Relaxed structures: Hg0.1875Zn0.8125Se/MgS on Hg0.1875Zn0.8125Se(001)

Each layer is strained to the substrate's lattice, and an alloy is one quasirandom cell.

Bulk Hg0.1875Zn0.8125Se, strained in its (001) plane (Hg0.1875Zn0.8125Se), relaxed in r2SCAN+rVV10:
{"group": "Pmm2", "cell": {"a": 8.123, "b": 8.123, "c": 11.472}, "sites": [["Hg", "1a", 0, 0, 0.5641], ["Hg", "1b", 0, 0.5, 0.0626], ["Hg", "1b", 0, 0.5, 0.5642], ["Se", "2e", 0.2518, 0, 0.1842], ["Se", "2e", 0.2663, 0, 0.695], ["Se", "2f", 0.2648, 0.5, 0.6973], ["Se", "2f", 0.2666, 0.5, 0.1941], ["Se", "2g", 0, 0.2355, 0.9284], ["Se", "2g", 0, 0.2499, 0.4171], ["Se", "2h", 0.5, 0.2485, 0.4398], ["Se", "2h", 0.5, 0.2502, 0.9427], ["Zn", "1a", 0, 0, 0.0624], ["Zn", "1c", 0.5, 0, 0.0625], ["Zn", "1c", 0.5, 0, 0.5619], ["Zn", "1d", 0.5, 0.5, 0.0622], ["Zn", "1d", 0.5, 0.5, 0.5624], ["Zn", "4i", 0.2568, 0.2483, 0.8159], ["Zn", "4i", 0.2586, 0.2465, 0.3091]]}

Bulk MgS, strained in its (001) plane (MgS), relaxed in r2SCAN+rVV10:
{"group": "Imm2", "cell": {"a": 4.062, "b": 4.062, "c": 5.513}, "sites": [["Mg", "2b", 0, 0.5, 0.1248], ["S", "2a", 0, 0, 0.8751]]}

A superlattice of the two layers (4 Hg, 24 Mg, 24 S, 24 Se and 20 Zn atoms), relaxed in r2SCAN:
96
Lattice="8.1232 0 0 0 8.1232 0 0 0 33.7716" pbc="T T T"
Zn 4.062 0 0.64
Hg 0 0 0.716
Zn 0 4.062 0.719
Zn 4.062 4.062 0.671
Se 2.059 4.062 2.104
Se 6.064 4.062 2.104
Se 2.181 0 2.195
Se 5.942 0 2.195
Zn 2.102 2.056 3.537
Zn 6.021 2.056 3.537
Zn 2.102 6.068 3.537
Zn 6.021 6.068 3.537
Se 0 2.03 4.783
Se 0 6.093 4.783
Se 4.062 2.037 5.043
Se 4.062 6.086 5.043
Zn 4.062 4.062 6.442
Hg 0 0 6.483
Zn 4.062 0 6.462
Hg 0 4.061 6.485
Se 2.155 0 8.016
Se 5.968 0 8.016
Se 2.171 4.062 7.986
Se 5.953 4.062 7.986
Zn 2.097 2.045 9.386
Zn 6.026 2.045 9.386
Zn 2.097 6.079 9.386
Zn 6.026 6.079 9.385
Se 0 2.15 10.661
Se 0 5.974 10.661
Se 4.062 2.029 10.871
Se 4.062 6.094 10.871
Hg 0 0 12.202
Zn 0 4.062 12.201
Zn 4.062 0 12.264
Zn 4.062 4.062 12.266
Se 2.013 4.062 13.636
Se 6.11 4.062 13.636
Se 2.133 0 13.757
Se 5.991 0 13.757
Zn 2.042 2.063 15.084
Zn 6.082 2.063 15.084
Zn 2.042 6.06 15.084
Zn 6.082 6.06 15.084
Se 0 2.038 16.456
Se 4.062 2.06 16.488
Se 0 6.085 16.456
Se 4.062 6.063 16.488
Mg 0 0 17.986
Mg 4.062 0 17.992
Mg 0 4.062 18.002
Mg 4.062 4.062 18.047
S 2.029 0 19.373
S 6.094 0 19.373
S 2.02 4.062 19.398
S 6.103 4.062 19.398
Mg 2.028 2.025 20.765
Mg 6.095 2.025 20.765
Mg 2.028 6.099 20.765
Mg 6.095 6.099 20.765
S 0 2.029 22.139
S 4.062 2.03 22.135
S 0 6.094 22.139
S 4.062 6.093 22.135
Mg 0 0 23.515
Mg 4.062 0 23.515
Mg 0 4.062 23.516
Mg 4.062 4.062 23.515
S 2.029 0 24.885
S 6.094 0 24.885
S 2.03 4.062 24.893
S 6.093 4.062 24.893
Mg 2.027 2.026 26.268
Mg 6.097 2.026 26.268
Mg 2.027 6.097 26.268
Mg 6.097 6.097 26.268
S 4.062 2.015 27.634
S 4.062 6.108 27.634
S 0 2.025 27.65
S 0 6.099 27.65
Mg 0 0 29.042
Mg 4.062 0 29.038
Mg 0 4.062 29.024
Mg 4.062 4.062 28.981
S 2.031 0 30.426
S 6.092 0 30.426
S 2.053 4.062 30.367
S 6.071 4.062 30.367
Mg 2.047 2.054 31.775
Mg 6.076 2.054 31.775
Mg 2.047 6.069 31.775
Mg 6.076 6.069 31.775
S 0 2.172 33.099
S 0 5.951 33.099
S 4.062 2.035 33.177
S 4.062 6.088 33.177
